Relaxed structures: Ti4C3O

In Ti4C3O, every Ti atom was replaced by Zr or Hf. Each began in the structure of Ti4C3O, and the atoms and the lattice relaxed within its symmetry.

Ti4C3O (R-3m), relaxed in r2SCAN (our DFT code):
{"group": "R-3m", "cell": {"a": 3.063, "c": 29.872}, "sites": [["C", "3a", 0, 0, 0], ["C", "6c", 0, 0, 0.2484], ["O", "3b", 0, 0, 0.5], ["Ti", "6c", 0, 0, 0.1203], ["Ti", "6c", 0, 0, 0.3734]]}

Ti4C3O (R-3m), relaxed in PBEsol (our DFT code):
{"group": "R-3m", "cell": {"a": 3.042, "c": 29.594}, "sites": [["C", "3a", 0, 0, 0], ["C", "6c", 0, 0, 0.2488], ["O", "3b", 0, 0, 0.5], ["Ti", "6c", 0, 0, 0.1208], ["Ti", "6c", 0, 0, 0.3737]]}

Ti4C3O (R-3m), relaxed in BEEF-vdW (VASP):
{"group": "R-3m", "cell": {"a": 3.075, "c": 30.015}, "sites": [["C", "3a", 0, 0, 0], ["C", "6c", 0, 0, 0.2489], ["O", "3b", 0, 0, 0.5], ["Ti", "6c", 0, 0, 0.1199], ["Ti", "6c", 0, 0, 0.3733]]}

Ti4C3O (R-3m), relaxed in r2SCAN+D3(BJ)-ATM (our DFT code):
{"group": "R-3m", "cell": {"a": 3.055, "c": 29.795}, "sites": [["C", "3a", 0, 0, 0], ["C", "6c", 0, 0, 0.2485], ["O", "3b", 0, 0, 0.5], ["Ti", "6c", 0, 0, 0.1205], ["Ti", "6c", 0, 0, 0.3735]]}

Ti4C3O (R-3m), relaxed in HSE06 (our DFT code):
{"group": "R-3m", "cell": {"a": 3.048, "c": 29.723}, "sites": [["C", "3a", 0, 0, 0], ["C", "6c", 0, 0, 0.2485], ["O", "3b", 0, 0, 0.5], ["Ti", "6c", 0, 0, 0.1199], ["Ti", "6c", 0, 0, 0.3731]]}

Zr4C3O (R-3m), relaxed in PBEsol (our DFT code):
{"group": "R-3m", "cell": {"a": 3.298, "c": 32.048}, "sites": [["C", "3a", 0, 0, 0], ["C", "6c", 0, 0, 0.2477], ["O", "3b", 0, 0, 0.5], ["Zr", "6c", 0, 0, 0.1222], ["Zr", "6c", 0, 0, 0.3742]]}

Zr4C3O (R-3m), relaxed in BEEF-vdW (VASP):
{"group": "R-3m", "cell": {"a": 3.333, "c": 32.484}, "sites": [["C", "3a", 0, 0, 0], ["C", "6c", 0, 0, 0.2478], ["O", "3b", 0, 0, 0.5], ["Zr", "6c", 0, 0, 0.1211], ["Zr", "6c", 0, 0, 0.3738]]}

Zr4C3O (R-3m), relaxed in r2SCAN+D3(BJ)-ATM (our DFT code):
{"group": "R-3m", "cell": {"a": 3.317, "c": 32.304}, "sites": [["C", "3a", 0, 0, 0], ["C", "6c", 0, 0, 0.2474], ["O", "3b", 0, 0, 0.5], ["Zr", "6c", 0, 0, 0.1218], ["Zr", "6c", 0, 0, 0.374]]}

Zr4C3O (R-3m), relaxed in HSE06 (our DFT code):
{"group": "R-3m", "cell": {"a": 3.31, "c": 32.225}, "sites": [["C", "3a", 0, 0, 0], ["C", "6c", 0, 0, 0.2474], ["O", "3b", 0, 0, 0.5], ["Zr", "6c", 0, 0, 0.1216], ["Zr", "6c", 0, 0, 0.3739]]}

Hf4C3O (R-3m), relaxed in PBEsol (our DFT code):
{"group": "R-3m", "cell": {"a": 3.263, "c": 31.637}, "sites": [["C", "3a", 0, 0, 0], ["C", "6c", 0, 0, 0.2478], ["Hf", "6c", 0, 0, 0.1218], ["Hf", "6c", 0, 0, 0.3741], ["O", "3b", 0, 0, 0.5]]}

Hf4C3O (R-3m), relaxed in BEEF-vdW (VASP):
{"group": "R-3m", "cell": {"a": 3.292, "c": 31.982}, "sites": [["C", "3a", 0, 0, 0], ["C", "6c", 0, 0, 0.2478], ["Hf", "6c", 0, 0, 0.1211], ["Hf", "6c", 0, 0, 0.3739], ["O", "3b", 0, 0, 0.5]]}

Hf4C3O (R-3m), relaxed in r2SCAN+D3(BJ)-ATM (our DFT code):
{"group": "R-3m", "cell": {"a": 3.275, "c": 31.831}, "sites": [["C", "3a", 0, 0, 0], ["C", "6c", 0, 0, 0.2476], ["Hf", "6c", 0, 0, 0.1214], ["Hf", "6c", 0, 0, 0.3739], ["O", "3b", 0, 0, 0.5]]}

Hf4C3O (R-3m), relaxed in HSE06 (our DFT code):
{"group": "R-3m", "cell": {"a": 3.282, "c": 31.87}, "sites": [["C", "3a", 0, 0, 0], ["C", "6c", 0, 0, 0.2475], ["Hf", "6c", 0, 0, 0.1214], ["Hf", "6c", 0, 0, 0.3739], ["O", "3b", 0, 0, 0.5]]}

Hf4C3O (R-3m), held on the lattice of Ti4C3O, relaxed in r2SCAN (our DFT code):
{"group": "R-3m", "cell": {"a": 3.063, "c": 29.876}, "sites": [["C", "3a", 0, 0, 0], ["C", "6c", 0, 0, 0.2479], ["Hf", "6c", 0, 0, 0.1236], ["Hf", "6c", 0, 0, 0.3748], ["O", "3b", 0, 0, 0.5]]}

Hf4C3O (R-3m), held on the lattice of Ti4C3O, relaxed in PBEsol (our DFT code):
{"group": "R-3m", "cell": {"a": 3.042, "c": 29.594}, "sites": [["C", "3a", 0, 0, 0], ["C", "6c", 0, 0, 0.2482], ["Hf", "6c", 0, 0, 0.124], ["Hf", "6c", 0, 0, 0.3749], ["O", "3b", 0, 0, 0.5]]}

Hf4C3O (R-3m), held on the lattice of Ti4C3O, relaxed in BEEF-vdW (VASP):
{"group": "R-3m", "cell": {"a": 3.075, "c": 30.014}, "sites": [["C", "3a", 0, 0, 0], ["C", "6c", 0, 0, 0.248], ["Hf", "6c", 0, 0, 0.1236], ["Hf", "6c", 0, 0, 0.3748], ["O", "3b", 0, 0, 0.5]]}

Hf4C3O (R-3m), held on the lattice of Ti4C3O, relaxed in r2SCAN+D3(BJ)-ATM (our DFT code):
{"group": "R-3m", "cell": {"a": 3.055, "c": 29.795}, "sites": [["C", "3a", 0, 0, 0], ["C", "6c", 0, 0, 0.2479], ["Hf", "6c", 0, 0, 0.1237], ["Hf", "6c", 0, 0, 0.3748], ["O", "3b", 0, 0, 0.5]]}

Hf4C3O (R-3m), held on the lattice of Ti4C3O, relaxed in HSE06 (our DFT code):
{"group": "R-3m", "cell": {"a": 3.048, "c": 29.715}, "sites": [["C", "3a", 0, 0, 0], ["C", "6c", 0, 0, 0.2479], ["Hf", "6c", 0, 0, 0.1238], ["Hf", "6c", 0, 0, 0.3749], ["O", "3b", 0, 0, 0.5]]}
